Relaxed crystal structures

SrPrInO4 (P212121), relaxed in HSE06:
{"group": "P2_12_12_1", "cell": {"a": 5.838, "b": 5.981, "c": 12.385}, "sites": [["Sr", "4a", 0.0052, 0.0452, 0.3521], ["Pr", "4a", 0.0131, 0.4377, 0.8532], ["In", "4a", 0.0035, 0.993, 0.0007], ["O", "4a", 0.078, 0.0435, 0.8236], ["O", "4a", 0.1061, 0.4609, 0.3323], ["O", "4a", 0.1911, 0.1967, 0.5373], ["O", "4a", 0.2156, 0.287, 0.0287]]}

K2NaInSb2 (Cmce), relaxed in HSE06:
{"group": "Cmce", "cell": {"a": 14.127, "b": 16.486, "c": 7.046}, "sites": [["K", "8e", 0.25, 0.173, 0.25], ["K", "8f", 0, 0.1731, 0.7185], ["Na", "8d", 0.3823, 0, 0], ["In", "8d", 0.1328, 0, 0], ["Sb", "8e", 0.25, 0.3962, 0.25], ["Sb", "8f", 0, 0.1043, 0.2013]]}

SrPrScO4 (P212121), relaxed in HSE06:
{"group": "P2_12_12_1", "cell": {"a": 5.758, "b": 5.772, "c": 12.428}, "sites": [["Sr", "4a", 0.0056, 0.0241, 0.3537], ["Pr", "4a", 0.0157, 0.454, 0.8554], ["Sc", "4a", 0.0043, 0.9943, 0.0021], ["O", "4a", 0.0626, 0.0389, 0.8252], ["O", "4a", 0.0878, 0.4754, 0.3352], ["O", "4a", 0.2027, 0.2086, 0.5293], ["O", "4a", 0.2291, 0.2771, 0.0204]]}
